Relaxed structures: I41/amd Sn(100) on Fm-3m Ir(110)

5 cells of Sn(100) on 9 of Ir(110), with [01-1] along [1-11]; the film is strained by +3.9% and −3.2% in the plane and −0.3% along its normal. The learned potential PET-MAD placed the film on the substrate, for up to three pairs of terminations. DFT then relaxed up to 6 Å on each side of the interface, with the rest of the substrate held and the rest of the film rigid, and the same atoms of each slab alone.

The interface (Ir81Sn40), relaxed in r2SCAN+rVV10:
121
Lattice="-5.4201 3.8326 0 -8.1302 -11.4978 0 0 0 34.56" pbc="T T F"
Ir -13.546 -7.667 6.598
Ir -10.835 -7.667 6.598
Ir -8.125 -7.667 6.598
Ir -10.835 -3.834 6.598
Ir -8.125 -3.834 6.598
Ir -5.415 -3.834 6.598
Ir -8.125 -0.001 6.598
Ir -5.415 -0.001 6.598
Ir -2.705 -0.001 6.598
Ir -9.481 -9.582 7.797
Ir -12.191 -5.75 7.797
Ir -9.481 -5.75 7.797
Ir -6.771 -5.75 7.797
Ir -9.481 -1.917 7.797
Ir -6.771 -1.917 7.797
Ir -4.061 -1.917 7.797
Ir -6.771 1.916 7.797
Ir -4.061 1.916 7.797
Ir -10.838 -7.666 9.195
Ir -8.129 -7.666 9.195
Ir -10.839 -3.833 9.195
Ir -8.129 -3.833 9.195
Ir -5.418 -3.833 9.195
Ir -8.129 0 9.195
Ir -5.418 0 9.195
Ir -2.708 0 9.195
Ir -5.418 3.832 9.195
Ir -9.485 -9.582 10.575
Ir -6.775 -9.582 10.575
Ir -9.485 -5.75 10.575
Ir -6.775 -5.75 10.575
Ir -4.065 -5.749 10.575
Ir -6.775 -1.917 10.575
Ir -4.065 -1.917 10.575
Ir -1.355 -1.917 10.575
Ir -4.065 1.916 10.575
Ir -10.84 -7.665 11.896
Ir -8.13 -7.665 11.896
Ir -5.42 -7.665 11.896
Ir -8.13 -3.833 11.896
Ir -5.42 -3.833 11.896
Ir -2.71 -3.833 11.896
Ir -5.42 0 11.896
Ir -2.71 0 11.896
Ir 0 0 11.896
Ir -12.198 -5.756 13.243
Ir -6.777 -5.748 13.24
Ir -4.065 -5.745 13.246
Ir -6.771 -1.909 13.244
Ir -9.486 -9.591 13.259
Ir -9.487 -5.75 13.252
Ir -4.063 -1.91 13.259
Ir -1.353 -1.914 13.255
Ir -4.065 1.912 13.255
Ir -10.842 -7.669 14.628
Ir -8.142 -7.666 14.619
Ir -10.839 -3.835 14.613
Ir -8.131 -3.825 14.617
Ir -5.415 -3.828 14.623
Ir -8.124 0.007 14.628
Ir -5.424 3.823 14.646
Ir -5.411 0.005 14.654
Ir -2.712 -0.007 14.674
Ir -6.785 -9.574 15.93
Ir -4.07 -5.753 15.942
Ir -6.774 -5.747 15.915
Ir -6.771 -1.922 15.938
Ir -9.484 -9.578 15.978
Ir -9.483 -5.737 15.95
Ir -4.067 -1.927 15.984
Ir -1.36 -1.913 15.978
Ir -4.049 1.911 15.973
Ir -8.111 -7.653 17.291
Ir -10.82 -7.61 17.3
Ir -5.427 -7.628 17.29
Ir -8.145 -3.857 17.311
Ir -5.444 -3.849 17.306
Ir -8.146 -0.055 17.286
Ir -13.531 -7.643 17.351
Ir -5.42 -0.012 17.387
Ir -2.699 -0.019 17.433
Sn -11.991 -5.675 18.828
Sn -6.88 -5.728 18.831
Sn -6.905 -1.981 18.831
Sn -6.915 1.653 18.935
Sn -3.929 2.108 18.878
Sn -9.549 -3.509 19.537
Sn -9.407 -7.658 19.552
Sn -4.114 -4.043 19.568
Sn -4.184 -0.983 19.557
Sn -1.204 0.844 19.555
Sn -7.168 -6.015 21.845
Sn -11.739 -5.146 21.831
Sn -6.442 -1.96 21.972
Sn -4.388 2.352 21.953
Sn -7.114 1.02 22.059
Sn -8.872 -10.516 22.434
Sn -9.972 -7.543 22.387
Sn -4.635 -4.466 22.399
Sn -8.953 -3.59 22.381
Sn -3.577 -0.479 22.41
Sn -7.341 -9.545 25.231
Sn -11.664 -8.528 25.235
Sn -8.954 -6.995 25.235
Sn -6.244 -5.462 25.235
Sn -10.051 -4.179 25.231
Sn -3.533 -3.929 25.235
Sn -7.341 -2.646 25.231
Sn -4.631 -1.113 25.231
Sn -1.921 0.42 25.231
Sn -6.243 1.437 25.235
Sn -8.863 -10.403 27.987
Sn -10.133 -7.677 27.994
Sn -7.423 -6.143 27.994
Sn -11.573 -5.037 27.987
Sn -4.713 -4.61 27.994
Sn -8.863 -3.504 27.987
Sn -6.153 -1.971 27.987
Sn -3.443 -0.438 27.987
Sn -7.423 0.755 27.994
Sn -4.713 2.288 27.994

The strained slab of I41/amd Sn(100) alone (Sn40), relaxed in r2SCAN+rVV10:
40
Lattice="-5.4201 3.8326 0 -8.1302 -11.4978 0 0 0 21.6" pbc="T T F"
Sn -7.426 -9.575 6.559
Sn -11.497 -8.43 6.571
Sn -8.787 -6.897 6.571
Sn -6.077 -5.364 6.571
Sn -10.136 -4.21 6.559
Sn -3.367 -3.831 6.571
Sn -7.426 -2.677 6.559
Sn -4.716 -1.144 6.559
Sn -2.006 0.389 6.559
Sn -6.077 1.535 6.571
Sn -8.851 -10.371 9.302
Sn -10.103 -7.633 9.311
Sn -7.393 -6.1 9.311
Sn -11.561 -5.005 9.302
Sn -4.683 -4.567 9.311
Sn -8.851 -3.472 9.302
Sn -6.141 -1.939 9.302
Sn -3.431 -0.406 9.302
Sn -7.393 0.799 9.311
Sn -4.683 2.332 9.311
Sn -7.322 -9.513 12.277
Sn -11.645 -8.496 12.281
Sn -8.935 -6.963 12.281
Sn -6.224 -5.43 12.281
Sn -10.032 -4.147 12.277
Sn -3.514 -3.897 12.281
Sn -7.322 -2.614 12.277
Sn -4.612 -1.081 12.277
Sn -1.902 0.452 12.277
Sn -6.224 1.468 12.281
Sn -8.844 -10.371 15.033
Sn -10.114 -7.645 15.041
Sn -7.404 -6.112 15.041
Sn -11.554 -5.006 15.033
Sn -4.694 -4.579 15.041
Sn -8.844 -3.472 15.033
Sn -6.134 -1.939 15.033
Sn -3.424 -0.406 15.033
Sn -7.404 0.787 15.041
Sn -4.694 2.32 15.041
